Relaxed surfaces of TlTe4Hf4Si12Nb8Sb8 (Cm)

Miller indices refer to the conventional cell with roughly a = 7.3 Å, b = 7.3 Å, c = 28.4 Å, beta = 93.7°. A slab's termination, or an adsorbate's site, needn't be the most stable one. Unless it was free, the lattice is the bulk crystal's, which may come from another functional.

A (011) slab (12 Hf, 24 Nb, 24 Sb, 36 Si, 12 Te and 3 Tl atoms), relaxed in r2SCAN+rVV10 with the first 49 atoms held:
111
Lattice="7.2925 0 0 -1.8256 29.4301 0 0 0 26.3258" pbc="T T F"
Sb -0.001 10.573 11.031
Sb 3.645 10.573 11.032
Nb 1.822 17.809 11.001
Nb 5.468 17.809 11.001
Te 1.805 3.682 11.151
Te 5.485 3.682 11.151
Te -0.002 27.688 11.645
Te 3.645 27.688 11.645
Nb -0.001 13.556 11.794
Nb 3.645 13.556 11.794
Sb 1.822 20.793 11.764
Sb 5.468 20.792 11.763
Si -0.001 7.052 12.013
Si 3.645 7.057 12.014
Si 1.822 15.457 12.28
Si 5.468 15.457 12.28
Nb 1.821 8.972 12.503
Nb 5.469 8.972 12.503
Si 0 23.86 12.547
Si 3.643 23.86 12.548
Sb -0.001 18.508 13.06
Sb 3.645 18.507 13.06
Hf 5.468 25.829 13.051
Hf 1.822 25.862 13.059
Hf -0.001 4.611 13.28
Hf 3.645 4.617 13.26
Sb 1.822 11.954 13.266
Sb 5.468 11.954 13.266
Si 1.822 6.603 13.779
Si 5.468 6.603 13.779
Nb -0.001 21.491 13.823
Nb 3.645 21.491 13.823
Tl -0.001 0.068 13.989
Si -0.001 15.005 14.046
Si 3.645 15.005 14.046
Si 1.822 23.409 14.312
Si 5.468 23.408 14.314
Nb 1.822 16.906 14.532
Nb 5.468 16.906 14.532
Sb -0.001 9.67 14.563
Sb 3.645 9.67 14.562
Te 1.839 2.779 14.682
Te 5.451 2.779 14.682
Te -0.002 26.785 15.176
Te 3.645 26.785 15.177
Nb -0.001 12.654 15.326
Nb 3.645 12.654 15.325
Sb 1.822 19.889 15.294
Sb 5.468 19.89 15.295
Sb 0.003 11.591 7.424
Sb 3.641 11.595 7.427
Te 1.855 4.846 7.603
Te 3.631 28.122 7.841
Nb -0.002 14.451 8.411
Nb 3.645 14.451 8.41
Si 0.02 7.989 8.603
Si 3.627 7.99 8.61
Si 1.821 16.206 8.865
Si 5.469 16.206 8.866
Nb 1.823 9.887 9.018
Nb 5.468 9.879 9.015
Si -0.016 24.662 9.078
Si 3.64 24.607 9.158
Sb -0.001 19.52 9.467
Sb 3.644 19.526 9.464
Hf 1.923 26.61 9.591
Hf 5.354 26.649 9.613
Hf 0.095 5.521 9.73
Hf 3.558 5.519 9.749
Sb 1.822 12.79 9.67
Sb 5.468 12.783 9.664
Tl 3.975 0.882 9.888
Si 5.472 7.504 10.192
Si 1.822 7.542 10.278
Nb -0.007 22.413 10.38
Nb 3.65 22.369 10.416
Si -0.001 15.9 10.521
Si 3.645 15.9 10.519
Si 1.816 24.246 10.785
Si 5.469 24.253 10.775
Si -0.007 6.206 15.549
Si 3.649 6.201 15.546
Si 1.822 14.564 15.807
Si 5.468 14.564 15.805
Nb 1.822 8.091 15.914
Nb 5.467 8.041 15.956
Si 3.644 22.924 16.057
Si 0 22.955 16.122
Hf 1.901 24.936 16.577
Hf 5.391 24.945 16.567
Hf 0.108 3.805 16.719
Hf 3.521 3.807 16.749
Sb -0.002 17.682 16.662
Sb 3.645 17.68 16.658
Sb 1.822 10.939 16.861
Sb 5.467 10.941 16.854
Si 1.821 5.845 17.163
Si 5.467 5.795 17.252
Nb -0.002 20.586 17.311
Nb 3.646 20.579 17.309
Si -0.002 14.259 17.46
Si 3.645 14.259 17.46
Si 1.83 22.489 17.723
Si 5.461 22.494 17.72
Tl 3.698 28.696 17.843
Nb 1.822 16.014 17.914
Nb 5.467 16.014 17.914
Te 1.797 2.346 18.48
Te 3.643 25.734 18.767
Sb 1.827 18.875 18.899
Sb 5.466 18.876 18.901

A (111) slab (12 Hf, 24 Nb, 24 Sb, 36 Si, 12 Te and 3 Tl atoms), relaxed in r2SCAN+rVV10 with the first 45 atoms held:
111
Lattice="5.1555 0 0 -1.2934 29.2326 0 0 0 29.902" pbc="T T F"
Sb 3.865 11.41 12.083
Si -0.001 6.196 12.225
Si 2.577 6.194 12.225
Nb 1.287 12.569 12.345
Hf 1.286 25.072 12.529
Te 1.301 2.511 12.726
Te 3.864 26.456 12.841
Hf 3.874 3.908 13.022
Nb 3.865 16.396 13.21
Si -0.001 22.772 13.329
Si 2.575 22.772 13.329
Sb 1.287 17.554 13.472
Nb 1.289 7.84 13.919
Sb 3.865 19.399 13.889
Si -0.001 14.198 14.034
Si 2.577 14.198 14.034
Sb 3.867 8.997 14.18
Nb 1.287 20.558 14.151
Sb 1.289 10.842 14.597
Si 0 5.625 14.739
Si 2.578 5.623 14.739
Nb 3.866 12.001 14.859
Hf 3.865 24.47 15.035
Te 3.855 1.948 15.217
Te 1.287 25.887 15.356
Hf 1.282 3.337 15.551
Nb 1.288 15.828 15.724
Si 0 22.203 15.845
Si 2.576 22.203 15.845
Tl 3.863 28.164 15.869
Sb 3.866 16.985 15.986
Nb 3.866 7.272 16.432
Sb 1.289 18.832 16.404
Si 0 13.63 16.549
Si 2.578 13.63 16.549
Sb 1.289 8.429 16.695
Nb 3.866 19.989 16.665
Sb 3.867 10.273 17.111
Si 0.001 5.059 17.254
Si 2.579 5.057 17.253
Nb 1.29 11.432 17.373
Hf 1.289 23.935 17.557
Te 1.303 1.374 17.755
Te 3.866 25.319 17.87
Hf 3.876 2.772 18.05
Te 3.892 26.983 7.166
Te 1.275 4.42 7.311
Hf 1.313 25.967 7.809
Hf 3.855 5.096 8.25
Sb 1.291 18.434 8.196
Nb 3.868 17.41 8.381
Si 0.022 23.714 8.374
Si 2.586 23.711 8.375
Sb 3.875 20.551 8.708
Sb 3.862 10.04 8.951
Nb 1.284 8.956 9.067
Si -0.02 15.293 9.068
Si 2.598 15.294 9.068
Nb 1.298 21.585 9.219
Sb 1.287 12.11 9.399
Tl 0.117 0.023 9.663
Si -0.025 6.847 9.763
Si 2.586 6.847 9.765
Nb 3.865 13.11 9.898
Hf 3.886 25.529 9.997
Te 3.835 3.047 10.126
Te 1.328 27.102 10.336
Hf 1.273 4.495 10.506
Nb 1.289 16.943 10.744
Si 0.022 23.277 10.834
Si 2.571 23.282 10.835
Sb 3.867 18.165 10.959
Sb 1.291 19.882 11.364
Nb 3.863 8.44 11.465
Si -0.01 14.757 11.528
Si 2.586 14.757 11.527
Nb 3.869 21.094 11.643
Sb 1.286 9.662 11.667
Nb 3.867 15.276 18.245
Si -0.006 21.609 18.359
Si 2.586 21.609 18.36
Sb 1.289 16.47 18.533
Sb 3.867 18.194 18.901
Nb 1.29 6.742 18.952
Si 0.011 13.087 19.057
Si 2.567 13.087 19.057
Nb 1.29 19.399 19.124
Sb 3.867 7.964 19.252
Sb 1.289 9.659 19.638
Si -0.011 4.562 19.702
Si 2.587 4.559 19.702
Nb 3.867 10.911 19.841
Hf 3.87 23.295 20.009
Te 3.853 0.971 20.522
Hf 1.281 2.346 20.553
Te 1.299 24.579 20.563
Tl 3.617 27.107 20.621
Nb 1.289 14.746 20.684
Si -0.016 21.013 20.827
Si 2.597 21.014 20.825
Sb 3.867 15.769 21.159
Nb 3.864 6.197 21.361
Si 0.031 12.566 21.52
Si 2.547 12.566 21.52
Nb 3.867 18.899 21.491
Sb 1.289 17.869 21.674
Sb 1.286 6.943 22.011
Si -0.003 4.106 22.106
Si 2.576 4.103 22.105
Nb 1.289 10.459 22.186
Sb 3.867 9.416 22.39

A (203) slab (16 Hf, 32 Nb, 32 Sb, 48 Si, 16 Te and 4 Tl atoms), relaxed in r2SCAN+rVV10 with the first 55 atoms held:
148
Lattice="7.2894 0 0 3.6447 31.2398 0 0 0 27.9713" pbc="T T F"
Si 1.822 5.051 11.73
Si 5.467 5.051 11.73
Si 1.822 14.031 11.755
Si 5.467 14.031 11.755
Si 5.468 23.012 11.78
Si 9.111 23.012 11.78
Nb 3.645 6.858 12.538
Nb 7.289 6.857 12.54
Hf 1.833 2.432 12.555
Hf 5.456 2.432 12.555
Nb 1.822 11.496 12.618
Nb 5.467 11.496 12.618
Nb 3.645 15.822 12.557
Nb 7.289 15.822 12.557
Nb 5.467 20.461 12.636
Nb 9.112 20.461 12.636
Hf 3.645 24.867 12.611
Hf 7.289 24.898 12.625
Si 3.645 4.308 13.395
Si 7.289 4.304 13.393
Si 3.645 13.286 13.419
Si 7.289 13.286 13.419
Si 3.645 22.266 13.446
Si 7.289 22.268 13.443
Te 7.289 0.391 13.62
Te 3.645 0.377 13.651
Sb 3.645 9.667 13.796
Sb 7.289 9.666 13.796
Sb 3.645 18.633 13.815
Sb 7.289 18.632 13.815
Tl 3.645 28.324 14.156
Sb 1.823 7.195 14.687
Sb 5.466 7.195 14.687
Sb 5.467 16.16 14.706
Sb 9.112 16.16 14.706
Te 5.467 25.448 14.868
Te 9.112 25.448 14.868
Si 1.822 3.561 15.058
Si 5.467 3.561 15.058
Si 1.822 12.541 15.083
Si 5.467 12.541 15.083
Si 5.466 21.522 15.108
Si 9.113 21.522 15.108
Hf 1.812 0.942 15.883
Hf 5.478 0.942 15.883
Nb 3.645 5.368 15.868
Nb 7.289 5.368 15.866
Nb 1.822 10.006 15.946
Nb 5.467 10.006 15.946
Nb 3.645 14.332 15.885
Nb 7.289 14.332 15.885
Hf 7.289 23.377 15.939
Nb 5.467 18.971 15.964
Nb 9.112 18.971 15.964
Hf 3.645 23.408 15.953
Te 5.481 27.953 7.726
Te 9.098 27.953 7.726
Tl 3.645 30.483 7.714
Sb 1.822 10.3 7.952
Sb 5.468 10.3 7.952
Sb 5.464 19.245 7.961
Sb 9.115 19.245 7.961
Si 1.823 6.502 8.49
Si 5.467 6.502 8.49
Si 1.822 15.454 8.544
Si 5.467 15.454 8.544
Si 5.467 24.284 8.502
Si 9.112 24.284 8.502
Nb 3.645 8.368 9.246
Nb 7.289 8.368 9.246
Hf 3.645 26.315 9.225
Hf 7.289 26.255 9.203
Nb 3.645 17.307 9.265
Nb 7.289 17.31 9.264
Hf 1.815 3.975 9.367
Hf 5.474 3.975 9.367
Nb 1.823 12.989 9.359
Nb 5.466 12.989 9.359
Nb 5.446 21.906 9.418
Nb 9.133 21.906 9.418
Tl 7.289 29.627 10.006
Te 3.645 1.888 10.124
Si 3.645 5.853 10.057
Si 7.289 5.855 10.059
Si 3.645 14.755 10.083
Si 7.289 14.755 10.082
Si 3.645 23.708 10.091
Si 7.289 23.684 10.096
Te 7.289 1.858 10.158
Sb 3.645 11.121 10.377
Sb 7.289 11.123 10.378
Sb 3.645 20.036 10.417
Sb 7.289 20.056 10.404
Sb 1.822 8.705 11.354
Sb 5.467 8.705 11.354
Sb 5.468 17.647 11.37
Sb 9.11 17.647 11.37
Te 5.472 26.907 11.43
Te 9.107 26.907 11.43
Si 3.645 2.845 16.721
Si 7.289 2.854 16.714
Si 3.645 11.81 16.747
Si 7.289 11.81 16.748
Si 7.289 20.745 16.699
Si 3.645 20.75 16.7
Te 3.645 30.204 16.99
Sb 3.645 8.186 17.134
Sb 7.289 8.187 17.133
Sb 3.645 17.122 17.149
Sb 7.289 17.122 17.149
Te 7.289 30.122 17.118
Sb 1.818 5.791 18.093
Sb 5.471 5.791 18.093
Sb 1.822 14.709 18.127
Sb 5.467 14.709 18.127
Te 5.466 23.974 18.35
Te 9.113 23.974 18.35
Si 1.817 2.138 18.4
Si 5.472 2.138 18.4
Si 1.822 11.078 18.418
Si 5.467 11.078 18.418
Si 5.466 19.976 18.425
Si 9.113 19.976 18.425
Nb 3.645 3.935 19.081
Nb 7.289 3.925 19.097
Nb 3.645 12.844 19.144
Nb 7.289 12.843 19.146
Hf 3.645 21.865 19.078
Hf 7.289 21.871 19.07
Tl 7.289 27.277 19.059
Nb 1.823 8.524 19.238
Nb 5.467 8.524 19.238
Nb 5.468 17.468 19.253
Nb 9.111 17.468 19.253
Hf 5.446 30.765 19.305
Hf 9.132 30.765 19.305
Si 7.289 1.533 19.997
Si 3.645 1.585 19.978
Si 3.645 10.382 19.959
Si 7.289 10.377 19.961
Si 3.645 19.34 19.988
Si 7.289 19.345 19.987
Te 3.645 28.78 20.309
Sb 3.645 6.595 20.542
Sb 7.289 6.587 20.542
Sb 3.645 15.534 20.551
Sb 7.289 15.533 20.551
Te 7.289 29.565 21.158

A (11-2) slab (12 Hf, 24 Nb, 24 Sb, 36 Si, 12 Te and 3 Tl atoms), relaxed in r2SCAN+rVV10 with the first 37 atoms held:
111
Lattice="5.1555 0 0 -1.2867 29.9059 0 0 0 28.5884" pbc="T T F"
Nb 1.292 14.729 12.428
Nb 3.871 23.315 12.415
Tl 0.001 1.621 12.519
Hf 3.876 6.038 12.466
Sb 3.869 13.596 12.786
Sb 1.293 22.184 12.773
Te 1.303 4.682 12.916
Si 0.005 25.59 13.047
Si 2.581 25.59 13.046
Si 0.002 8.386 13.083
Si 2.58 8.384 13.084
Si 0.003 16.988 13.065
Si 2.581 16.988 13.065
Te 1.294 29.303 13.225
Sb 3.871 20.379 13.344
Sb 1.291 11.793 13.357
Nb 3.869 10.662 13.714
Nb 1.293 19.248 13.702
Hf 3.872 27.917 13.663
Hf 1.284 6.82 14.938
Nb 3.871 15.507 14.886
Nb 1.294 24.093 14.873
Sb 1.293 14.374 15.244
Sb 3.872 22.961 15.231
Te 3.857 5.452 15.35
Si 0.003 9.166 15.54
Si 2.581 9.164 15.54
Si 0.005 17.765 15.523
Si 2.582 17.765 15.523
Si 0.007 26.368 15.506
Si 2.583 26.368 15.506
Te 0.004 0.174 15.682
Sb 3.871 12.57 15.814
Sb 1.294 21.157 15.802
Hf 1.295 28.727 16.111
Nb 1.294 11.44 16.173
Nb 3.872 20.025 16.16
Te 1.29 3.752 7.183
Sb 3.868 12.26 7.617
Sb 1.293 20.785 7.587
Nb 1.291 13.315 7.7
Nb 3.87 21.811 7.698
Hf 3.865 4.768 7.777
Tl 0.478 0.285 7.955
Te 1.29 27.585 8.101
Si 0.003 7.047 8.217
Si 2.571 7.044 8.217
Si 0.023 15.48 8.208
Si 2.559 15.48 8.208
Si -0.012 23.976 8.173
Si 2.596 23.976 8.169
Sb 1.287 10.22 8.287
Sb 3.87 18.724 8.287
Nb 1.292 17.729 8.843
Hf 3.868 26.316 8.786
Nb 3.865 9.234 8.886
Hf 1.278 5.343 9.988
Nb 3.869 13.979 10.018
Nb 1.292 22.513 10.009
Sb 1.291 12.779 10.333
Sb 3.87 21.332 10.339
Te 3.843 3.844 10.377
Si -0.013 7.675 10.63
Si 2.59 7.671 10.632
Si 0.014 16.228 10.611
Si 2.57 16.228 10.611
Si -0.006 24.781 10.578
Si 2.588 24.782 10.579
Te 3.866 28.505 10.738
Sb 1.292 19.642 10.841
Sb 3.868 11.105 10.882
Hf 1.287 27.172 11.133
Nb 3.87 18.48 11.234
Nb 1.291 9.917 11.261
Nb 3.869 24.843 17.329
Hf 3.882 7.6 17.431
Nb 1.294 16.275 17.356
Sb 1.291 23.658 17.708
Te 1.316 6.233 17.844
Sb 3.871 15.112 17.75
Si 0.018 9.972 18.001
Si 2.578 9.97 18
Si -0.007 18.527 17.978
Si 2.593 18.528 17.978
Si 0.01 27.098 17.951
Si 2.562 27.094 17.952
Te 2.552 1.05 18.136
Sb 1.294 13.421 18.249
Sb 3.87 21.98 18.254
Nb 3.873 12.239 18.578
Nb 1.292 20.778 18.57
Hf 3.854 29.435 18.586
Tl 4.178 4.146 19.16
Nb 3.871 17.028 19.746
Nb 1.284 25.541 19.7
Hf 1.298 8.404 19.791
Sb 1.293 16.033 20.302
Sb 3.863 24.552 20.301
Si 0.025 10.772 20.405
Si 2.566 10.77 20.407
Si -0.018 19.278 20.38
Si 2.602 19.278 20.38
Si -0.015 27.736 20.358
Si 2.571 27.739 20.357
Te 3.881 7.207 20.454
Hf 2.556 0.136 20.738
Nb 1.295 12.934 20.888
Nb 3.869 21.444 20.886
Sb 3.872 13.955 21.004
Sb 1.291 22.498 20.969
Te -0.029 1.181 21.304

A (11-2) slab (20 Hf, 40 Nb, 40 Sb, 60 Si, 20 Te and 5 Tl atoms), relaxed in r2SCAN+rVV10 with the first 37 atoms held:
185
Lattice="5.1555 0 0 -1.2867 29.9059 0 0 0 38.4191" pbc="T T F"
Nb 1.294 16.284 17.343
Nb 3.873 24.87 17.331
Tl 0.004 3.176 17.435
Hf 3.878 7.593 17.381
Sb 3.872 15.151 17.702
Sb 1.295 23.739 17.689
Te 1.305 6.237 17.831
Si 0.005 9.941 17.998
Si 2.582 9.939 17.999
Si 0.006 18.543 17.981
Si 2.584 18.543 17.981
Si 0.008 27.145 17.962
Si 2.584 27.145 17.962
Te 2.583 0.952 18.14
Sb 1.294 13.348 18.273
Sb 3.873 21.934 18.26
Nb 3.871 12.217 18.629
Nb 1.295 20.803 18.618
Hf 3.874 29.472 18.578
Nb 3.873 17.062 19.801
Nb 1.296 25.648 19.788
Hf 1.287 8.375 19.853
Sb 3.874 24.516 20.147
Sb 1.295 15.929 20.16
Te 3.86 7.007 20.265
Si 0.007 19.32 20.438
Si 2.585 19.32 20.438
Si 0.009 27.923 20.421
Si 2.585 27.923 20.421
Si 0.006 10.721 20.455
Si 2.583 10.719 20.456
Te 0.006 1.729 20.598
Sb 3.873 14.126 20.729
Sb 1.296 22.712 20.717
Hf 2.584 0.376 21.026
Nb 1.296 12.995 21.088
Nb 3.874 21.58 21.075
Te 1.302 3.826 7.106
Sb 3.873 12.294 7.628
Sb 1.293 20.773 7.612
Hf 3.877 4.83 7.726
Nb 1.295 13.34 7.715
Nb 3.87 21.799 7.714
Tl 0.622 0.343 7.993
Te 1.288 27.556 8.089
Si 0.009 7.112 8.173
Si 2.587 7.11 8.175
Si 0.018 15.498 8.22
Si 2.57 15.498 8.22
Si -0.008 23.962 8.181
Si 2.59 23.961 8.177
Sb 1.295 10.274 8.286
Sb 3.871 18.728 8.295
Hf 3.867 26.303 8.79
Nb 3.873 9.289 8.87
Nb 1.294 17.738 8.858
Hf 1.292 5.391 9.911
Nb 3.872 13.999 10.041
Nb 1.291 22.505 10.028
Te 3.864 3.865 10.314
Sb 1.295 12.813 10.352
Sb 3.87 21.333 10.36
Si -0.004 7.714 10.596
Si 2.598 7.712 10.597
Si 0.019 16.24 10.623
Si 2.569 16.239 10.623
Si -0.012 24.766 10.581
Si 2.591 24.768 10.582
Te 3.862 28.508 10.721
Sb 3.873 11.136 10.89
Sb 1.293 19.646 10.852
Hf 1.283 27.16 11.121
Nb 3.871 18.488 11.249
Nb 1.296 9.956 11.259
Hf 3.882 6.07 12.414
Nb 1.294 14.751 12.474
Nb 3.869 23.313 12.452
Tl 0.004 1.617 12.617
Te 1.309 4.722 12.794
Sb 3.872 13.614 12.81
Sb 1.292 22.173 12.801
Si 0.009 25.584 13.025
Si 2.571 25.584 13.023
Si 0.009 8.424 13.056
Si 2.583 8.421 13.056
Si 0.003 17.001 13.066
Si 2.584 17.001 13.066
Te 1.286 29.292 13.185
Sb 1.294 11.822 13.379
Sb 3.871 20.378 13.361
Hf 3.869 27.914 13.638
Nb 3.872 10.677 13.72
Nb 1.293 19.253 13.709
Hf 1.288 6.819 14.903
Nb 3.872 15.518 14.903
Nb 1.293 24.099 14.877
Sb 3.871 22.956 15.248
Te 3.863 5.451 15.31
Sb 1.294 14.376 15.259
Si 0.006 9.167 15.531
Si 2.584 9.166 15.532
Si 0.006 17.77 15.523
Si 2.582 17.77 15.523
Si 0.003 26.368 15.493
Si 2.583 26.368 15.493
Te 0.002 0.166 15.672
Sb 3.872 12.577 15.823
Sb 1.294 21.158 15.806
Hf 1.293 28.727 16.098
Nb 1.295 11.438 16.182
Nb 3.872 20.027 16.172
Nb 1.297 17.84 22.247
Nb 3.871 26.428 22.235
Hf 3.886 9.144 22.325
Tl -0.005 4.747 22.431
Sb 3.876 16.708 22.613
Sb 1.294 25.287 22.593
Te 1.315 7.798 22.754
Si 0.017 11.492 22.931
Si 2.589 11.493 22.929
Si 0.007 20.096 22.896
Si 2.586 20.096 22.897
Si 0.003 28.699 22.881
Si 2.579 28.696 22.882
Te 2.57 2.505 23.071
Sb 1.301 14.91 23.169
Sb 3.872 23.489 23.16
Hf -0.005 1.129 23.518
Nb 3.88 13.767 23.541
Nb 1.295 22.35 23.517
Nb 3.876 18.616 24.711
Nb 1.289 27.191 24.691
Hf 1.309 9.914 24.805
Sb 3.867 26.048 25.039
Sb 1.299 17.493 25.059
Te 3.89 8.54 25.257
Si 0.016 12.283 25.389
Si 2.6 12.282 25.39
Si 0.008 20.87 25.355
Si 2.583 20.869 25.355
Si -0.005 29.447 25.352
Si 2.572 29.449 25.351
Te -0.017 3.275 25.573
Sb 3.881 15.697 25.614
Sb 1.292 24.258 25.608
Nb 3.87 23.123 25.945
Hf 2.563 1.914 25.952
Nb 1.305 14.561 25.964
Nb 1.297 19.386 27.172
Nb 3.861 27.925 27.151
Hf 3.897 10.729 27.28
Sb 1.284 26.748 27.527
Sb 3.876 18.227 27.572
Te 1.33 9.354 27.71
Si 1.285 0.277 27.795
Si 3.838 0.273 27.794
Si 0.034 13.106 27.828
Si 2.585 13.104 27.826
Si -0.008 21.637 27.797
Si 2.595 21.638 27.797
Te 2.541 4.134 28.001
Sb 1.303 16.539 28.057
Sb 3.866 25.068 28.063
Nb 3.882 15.369 28.387
Nb 1.29 23.88 28.376
Hf -0.026 2.606 28.45
Tl 4.148 7.287 29.007
Nb 1.275 28.617 29.531
Hf 1.311 11.546 29.625
Nb 3.873 20.142 29.563
Sb 1.296 19.151 30.124
Sb 3.855 27.628 30.124
Si 1.264 0.9 30.208
Si 3.846 0.902 30.205
Si 0.031 13.912 30.228
Si 2.58 13.911 30.23
Si -0.012 22.386 30.199
Si 2.595 22.384 30.199
Te 3.894 10.357 30.303
Hf 2.546 3.206 30.598
Nb 1.303 16.071 30.701
Nb 3.866 24.547 30.699
Sb 3.88 17.089 30.809
Sb 1.288 25.595 30.782
Te -0.038 4.249 31.168

A (11-3) slab (12 Hf, 24 Nb, 24 Sb, 36 Si, 12 Te and 3 Tl atoms), relaxed in r2SCAN+rVV10 with the first 54 atoms held:
111
Lattice="5.1555 0 0 -1.2844 31.8426 0 0 0 30.0362" pbc="T T F"
Sb 3.869 14.23 11.8
Nb 1.293 19.955 11.832
Te 3.873 30.963 12.116
Nb 1.294 24.923 12.241
Si 0.007 27.269 12.515
Si 2.583 27.269 12.515
Sb 1.291 12.537 12.642
Hf 3.876 6.712 12.65
Hf 1.295 29.693 12.748
Sb 3.872 23.859 12.77
Si 0.002 9.128 12.897
Si 2.58 9.126 12.898
Nb 3.869 11.474 13.169
Te 1.303 5.442 13.303
Tl 0.001 2.357 13.384
Nb 3.871 16.441 13.579
Sb 1.294 22.165 13.612
Si 0.005 18.772 13.86
Si 2.582 18.772 13.86
Sb 1.293 15.378 14.108
Nb 3.872 21.102 14.14
Te 2.581 0.268 14.425
Nb 3.873 26.07 14.549
Si 0.008 28.416 14.822
Si 2.584 28.416 14.821
Sb 3.871 13.684 14.949
Hf 1.284 7.867 14.972
Sb 1.295 25.008 15.077
Hf 3.874 30.81 15.072
Si 0.003 10.277 15.204
Si 2.581 10.276 15.205
Nb 1.294 12.622 15.479
Te 3.857 6.579 15.59
Nb 1.294 17.589 15.887
Sb 3.873 23.313 15.92
Si 0.006 19.919 16.168
Si 2.584 19.919 16.168
Sb 3.872 16.525 16.416
Nb 1.295 22.25 16.449
Te 0.004 1.416 16.733
Nb 1.296 27.218 16.857
Si 0.009 29.564 17.132
Si 2.585 29.564 17.131
Hf 3.878 9.008 17.266
Sb 1.294 14.832 17.258
Hf 2.582 0.145 17.365
Sb 3.874 26.154 17.386
Si 0.005 11.423 17.513
Si 2.582 11.421 17.514
Nb 3.871 13.769 17.785
Te 1.305 7.737 17.92
Tl 0.004 4.652 18.001
Nb 3.873 18.736 18.195
Sb 1.296 24.46 18.229
Te 3.872 28.429 7.356
Nb 1.294 22.702 7.815
Sb 3.871 21.682 7.854
Si 0.022 24.914 7.951
Si 2.566 24.914 7.951
Hf 1.294 27.343 8.2
Tl 3.868 31.467 8.379
Sb 1.293 19.741 8.879
Nb 3.871 14.299 9.122
Sb 1.294 13.239 9.223
Si -0.018 16.52 9.293
Si 2.604 16.52 9.293
Nb 3.871 18.843 9.577
Te 1.294 29.795 9.787
Nb 3.872 23.749 9.989
Sb 3.873 11.311 10.2
Si 0.016 26.078 10.206
Si 2.572 26.078 10.206
Te 3.892 4.628 10.276
Hf 3.872 28.491 10.409
Sb 1.294 22.635 10.499
Hf 1.306 5.801 10.566
Si 0.007 8.121 10.614
Si 2.593 8.125 10.61
Nb 1.296 10.401 10.935
Nb 1.292 15.315 11.315
Sb 3.871 21.042 11.254
Si -0.005 17.634 11.553
Si 2.591 17.634 11.553
Si 0.015 21.058 18.474
Si 2.575 21.058 18.474
Nb 3.874 23.378 18.712
Sb 1.295 17.652 18.77
Nb 3.875 28.292 19.092
Si 0.012 30.57 19.413
Si 2.585 30.571 19.413
Hf 0.006 1.034 19.478
Sb 3.872 16.055 19.528
Hf 1.294 10.165 19.665
Te 2.585 2.224 19.753
Si 0 12.613 19.817
Si 2.589 12.613 19.817
Sb 1.297 27.381 19.826
Nb 1.295 14.944 20.035
Te 3.873 8.904 20.247
Nb 1.295 19.853 20.449
Si 0.027 22.174 20.736
Si 2.564 22.174 20.736
Sb 3.874 25.455 20.804
Nb 1.296 24.395 20.905
Sb 3.873 18.964 21.153
Hf 3.874 11.353 21.837
Si -0.017 13.793 22.062
Si 2.607 13.793 22.062
Sb 1.295 17.045 22.13
Nb 3.873 15.996 22.212
Te 1.296 10.365 22.654
